Relaxed structures: Pca21 ZrO2(100) on 4H SiC(11-20)

2 cells of ZrO2(100) on 1 of SiC(11-20), with [001] along [1-100]; the film is strained by +4.7% and −0.7% in the plane and −0.8% along its normal. The learned potential PET-MAD placed the film on the substrate, for up to three pairs of terminations. DFT then relaxed up to 6 Å on each side of the interface, with the rest of the substrate held and the rest of the film rigid, and the same atoms of each slab alone.

The interface (48 C, 56 O, 48 Si and 28 Zr atoms), relaxed in r2SCAN+rVV10:
180
Lattice="5.3243 0 0 0 10.0628 0 0 0 50.4" pbc="T T F"
C 2.645 1.851 7.372
C 2.679 6.88 7.377
C 0.902 4.351 7.454
C 4.418 9.383 7.455
Si 2.85 0.123 7.614
Si 1.081 2.62 7.641
Si 2.468 5.153 7.617
Si 4.242 7.652 7.643
C 5.302 1.866 8.91
Si 3.545 2.509 8.863
C 3.55 4.388 8.908
Si 5.302 5.022 8.889
C 0.02 6.898 8.911
Si 1.777 7.544 8.864
C 1.769 9.423 8.908
Si 0.018 10.053 8.891
C 2.665 1.886 10.448
C 2.658 6.919 10.447
Si 0.885 2.518 10.479
C 0.871 4.41 10.46
Si 2.649 5.029 10.475
Si 4.438 7.549 10.479
C 4.45 9.441 10.463
Si 2.672 10.06 10.475
C 5.322 1.882 11.999
Si 3.547 2.513 11.993
C 3.547 4.406 11.996
Si 5.322 5.027 11.999
C 0.002 6.913 11.999
Si 1.776 7.545 11.993
C 1.777 9.437 11.996
Si 0.002 10.059 11.999
C 2.662 1.884 13.533
Si 0.887 2.515 13.533
C 0.887 4.407 13.533
Si 2.662 5.03 13.533
C 2.662 6.916 13.533
Si 4.437 7.546 13.533
C 4.437 9.438 13.533
Si 2.662 10.062 13.533
C 0 1.884 15.07
Si 3.549 2.515 15.07
C 3.549 4.407 15.07
Si 0 5.03 15.07
C 0 6.916 15.07
Si 1.775 7.546 15.07
C 1.775 9.438 15.07
Si 0 10.062 15.07
C 2.662 1.884 16.607
Si 0.887 2.515 16.607
C 0.887 4.407 16.607
Si 2.662 5.03 16.607
C 2.662 6.916 16.607
Si 4.437 7.546 16.607
C 4.437 9.438 16.607
Si 2.662 10.062 16.607
C 0 1.884 18.144
Si 3.549 2.515 18.144
C 3.549 4.407 18.144
Si 0 5.03 18.144
C 0 6.916 18.144
Si 1.775 7.546 18.144
C 1.775 9.438 18.144
Si 0 10.062 18.144
C 2.655 1.884 19.674
Si 0.881 2.515 19.681
C 0.887 4.408 19.672
Si 2.661 5.031 19.686
C 2.671 6.918 19.684
Si 4.448 7.547 19.692
C 4.438 9.438 19.68
Si 2.662 10.06 19.687
C 5.313 1.885 21.213
Si 3.54 2.516 21.201
C 3.543 4.411 21.23
Si 5.323 5.034 21.202
C 0.022 6.919 21.234
Si 1.799 7.547 21.227
C 1.779 9.439 21.234
Si 5.324 10.06 21.215
C 2.621 1.877 22.724
C 0.879 4.413 22.724
Si 0.864 2.523 22.767
Si 2.655 5.037 22.79
C 2.712 6.924 22.769
Si 4.495 7.54 22.81
C 4.439 9.427 22.752
Si 2.66 10.052 22.791
Si 0.013 0.04 24.233
Si 3.549 2.541 24.154
Si 5.273 5.036 24.214
C 5.278 1.884 24.251
C 3.524 4.409 24.343
Si 1.839 7.576 24.278
C 1.759 9.445 24.347
C 0.1 6.896 24.364
O 0.772 4.25 25.454
O 2.768 7.044 25.614
O 4.493 9.537 25.566
O 3.068 1.958 25.657
Zr 2.55 0.064 26.378
Zr 5.168 2.595 26.433
Zr 2.431 5.069 26.405
Zr 4.773 7.574 26.481
O 0.989 1.155 27.198
O 0.736 6.159 27.167
O 3.868 3.925 27.449
O 1.028 8.749 27.645
O 3.612 8.902 27.723
O 1.242 3.764 27.821
O 3.558 6.353 27.995
O 3.762 1.377 28.061
Zr 5.23 0.063 28.773
Zr 5.23 5.106 28.774
Zr 2.562 2.726 29.079
Zr 2.486 7.805 29.111
O 0.759 1.712 29.697
O 0.674 6.775 29.684
O 3.847 4.113 30.091
O 3.884 9.164 30.173
O 1.233 9.142 30.322
O 1.199 4.123 30.365
O 3.315 1.737 30.828
O 3.315 6.768 30.828
Zr 5.217 2.751 31.37
Zr 5.217 7.783 31.37
Zr 2.553 0.062 31.706
Zr 2.553 5.094 31.706
O 0.65 1.07 32.245
O 0.65 6.102 32.245
O 3.872 3.733 32.742
O 3.872 8.764 32.742
O 1.209 3.733 32.949
O 1.209 8.764 32.949
O 3.31 1.069 33.445
O 3.31 6.101 33.445
Zr 5.215 0.061 33.985
Zr 5.215 5.092 33.985
Zr 2.555 2.752 34.319
Zr 2.555 7.784 34.319
O 0.654 1.736 34.861
O 0.654 6.768 34.861
O 3.888 4.105 35.358
O 3.888 9.137 35.358
O 1.227 4.104 35.56
O 1.227 9.135 35.56
O 3.315 1.737 36.056
O 3.315 6.768 36.056
Zr 5.217 2.751 36.598
Zr 5.217 7.783 36.598
Zr 2.553 0.062 36.933
Zr 2.553 5.094 36.933
O 0.65 1.07 37.473
O 0.65 6.102 37.473
O 3.869 3.739 37.903
O 3.869 8.771 37.903
O 1.227 3.758 38.285
O 1.227 8.789 38.285
O 3.389 1.089 38.65
O 3.389 6.12 38.65
Zr 5.181 0.108 39.239
Zr 5.181 5.14 39.239
Zr 2.589 2.73 39.551
Zr 2.589 7.762 39.551
O 0.896 1.577 40.144
O 0.896 6.609 40.144
O 3.991 3.949 40.458
O 3.991 8.981 40.458
O 1.385 3.921 41.085
O 1.385 8.953 41.085
O 3.698 1.515 41.255
O 3.698 6.546 41.255
Zr 5.297 2.612 41.949
Zr 5.297 7.644 41.949
Zr 2.715 0.029 42.135
Zr 2.715 5.061 42.135
O 1.247 1.339 42.847
O 1.247 6.371 42.847
O 4.052 3.883 43.04
O 4.052 8.914 43.04

The strained slab of Pca21 ZrO2(100) alone (56 O and 28 Zr atoms), relaxed in r2SCAN+rVV10:
84
Lattice="5.3243 0 0 0 10.0628 0 0 0 32" pbc="T T F"
O 0.725 3.577 7.113
O 3.162 5.811 7.093
O 3.141 8.684 7.13
O 3.443 1.562 7.31
Zr 1.892 4.741 8.144
Zr 4.096 7.207 8.064
Zr 4.843 2.508 8.269
Zr 2.644 0.07 8.373
O 0.44 6.098 8.682
O 0.769 1.006 8.79
O 3.489 3.782 9.288
O 3.954 8.776 9.534
O 1.382 8.871 9.686
O 0.892 3.736 9.783
O 3.285 6.307 9.82
O 3.601 1.245 9.978
Zr 5.306 0.001 10.605
Zr 5.032 5.21 10.588
Zr 2.484 2.77 10.979
Zr 2.574 7.888 10.997
O 0.751 1.676 11.524
O 0.622 6.769 11.453
O 3.855 4.136 11.948
O 3.91 9.202 12.045
O 1.234 4.092 12.273
O 1.241 9.106 12.251
O 3.327 1.746 12.7
O 3.327 6.777 12.7
Zr 5.229 2.76 13.242
Zr 5.229 7.792 13.242
Zr 2.565 0.072 13.577
Zr 2.565 5.103 13.577
O 0.662 1.079 14.117
O 0.662 6.111 14.117
O 3.884 3.742 14.614
O 3.884 8.774 14.614
O 1.221 3.742 14.82
O 1.221 8.773 14.82
O 3.322 1.078 15.317
O 3.322 6.11 15.317
Zr 5.227 0.07 15.857
Zr 5.227 5.101 15.857
Zr 2.567 2.761 16.19
Zr 2.567 7.793 16.19
O 0.666 1.746 16.732
O 0.666 6.777 16.732
O 3.901 4.114 17.229
O 3.901 9.146 17.229
O 1.239 4.113 17.431
O 1.239 9.144 17.431
O 3.327 1.746 17.928
O 3.327 6.777 17.928
Zr 5.229 2.76 18.469
Zr 5.229 7.792 18.469
Zr 2.565 0.072 18.805
Zr 2.565 5.103 18.805
O 0.662 1.079 19.345
O 0.662 6.111 19.345
O 3.881 3.748 19.774
O 3.881 8.78 19.774
O 1.239 3.767 20.156
O 1.239 8.798 20.156
O 3.401 1.098 20.522
O 3.401 6.129 20.522
Zr 5.193 0.117 21.11
Zr 5.193 5.149 21.11
Zr 2.601 2.74 21.422
Zr 2.601 7.771 21.422
O 0.908 1.586 22.016
O 0.908 6.618 22.016
O 4.003 3.959 22.33
O 4.003 8.99 22.33
O 1.397 3.93 22.956
O 1.397 8.962 22.956
O 3.71 1.524 23.126
O 3.71 6.555 23.126
Zr 5.309 2.621 23.821
Zr 5.309 7.653 23.821
Zr 2.727 0.038 24.007
Zr 2.727 5.07 24.007
O 1.259 1.349 24.719
O 1.259 6.38 24.719
O 4.064 3.892 24.911
O 4.064 8.924 24.911
